Relaxed structures: Fm-3m ScN(100) on Fm-3m SrSe(100)

2 cells of ScN(100) on 1 of SrSe(100), with [010] along [011]; the film is strained by −1.8% and −1.8% in the plane and +1.1% along its normal. The learned potential PET-MAD placed the film on the substrate, for up to three pairs of terminations. DFT then relaxed up to 6 Å on each side of the interface, with the rest of the substrate held and the rest of the film rigid, and the same atoms of each slab alone.

The interface (20 N, 20 Sc, 6 Se and 6 Sr atoms), relaxed in r2SCAN+rVV10:
52
Lattice="4.4203 0 0 0 4.4203 0 0 0 53.76" pbc="T T F"
Se 0.001 0.004 7.392
Sr 2.212 2.214 7.473
Sr 0.005 0.005 10.511
Se 2.211 2.214 10.536
Se 0 0 13.647
Sr 2.21 2.21 13.647
Sr 0 0 16.772
Se 2.21 2.21 16.772
Sr 2.228 2.198 19.879
Se 0.018 4.408 19.88
Se 2.242 2.189 23.006
Sr 0.075 4.379 22.975
N 0.28 4.28 25.981
Sc 0.297 2.066 26.142
Sc 2.498 4.271 26.149
N 2.515 2.058 26.275
N 0.296 2.065 28.368
Sc 2.504 2.063 28.374
Sc 0.292 4.274 28.391
N 2.5 4.272 28.367
Sc 0.294 2.063 30.642
N 0.294 4.273 30.618
Sc 2.505 4.273 30.643
N 2.506 2.062 30.671
N 0.295 2.062 32.906
Sc 2.506 2.062 32.906
Sc 0.295 4.272 32.906
N 2.506 4.272 32.906
Sc 0.295 2.062 35.181
N 2.506 2.062 35.181
N 0.295 4.272 35.181
Sc 2.506 4.272 35.181
N 0.295 2.062 37.457
Sc 2.506 2.062 37.457
Sc 0.295 4.272 37.457
N 2.506 4.272 37.457
Sc 0.295 2.062 39.733
N 2.506 2.062 39.733
N 0.295 4.272 39.733
Sc 2.506 4.272 39.733
N 0.295 2.062 42.009
Sc 2.506 2.062 42.009
Sc 0.295 4.272 42.009
N 2.506 4.272 42.009
Sc 0.297 2.062 44.242
Sc 2.507 4.272 44.242
N 2.505 2.062 44.258
N 0.295 4.272 44.258
Sc 2.506 2.06 46.44
Sc 0.296 4.27 46.44
N 0.296 2.062 46.464
N 2.507 4.272 46.464

The strained slab of Fm-3m ScN(100) alone (20 N and 20 Sc atoms), relaxed in r2SCAN+rVV10:
40
Lattice="4.4203 0 0 0 4.4203 0 0 0 33.6" pbc="T T F"
Sc 0.31 2.052 6.636
N 2.52 2.053 6.631
N 0.31 4.263 6.631
Sc 2.521 4.263 6.636
N 0.31 2.053 8.837
Sc 2.52 2.053 8.844
Sc 0.31 4.263 8.844
N 2.52 4.263 8.837
Sc 0.31 2.052 11.108
N 2.52 2.053 11.108
N 0.31 4.263 11.108
Sc 2.52 4.263 11.108
N 0.31 2.053 13.366
Sc 2.52 2.053 13.366
Sc 0.31 4.263 13.366
N 2.52 4.263 13.366
Sc 0.31 2.053 15.642
N 2.52 2.053 15.642
N 0.31 4.263 15.642
Sc 2.52 4.263 15.642
N 0.31 2.053 17.917
Sc 2.52 2.053 17.917
Sc 0.31 4.263 17.917
N 2.52 4.263 17.917
Sc 0.31 2.053 20.193
N 2.52 2.053 20.193
N 0.31 4.263 20.193
Sc 2.52 4.263 20.193
N 0.31 2.053 22.469
Sc 2.52 2.053 22.469
Sc 0.31 4.263 22.469
N 2.52 4.263 22.469
Sc 0.312 2.052 24.702
N 2.52 2.053 24.718
N 0.31 4.263 24.718
Sc 2.522 4.262 24.702
N 0.311 2.053 26.924
Sc 2.521 2.051 26.9
Sc 0.311 4.261 26.9
N 2.521 4.263 26.924
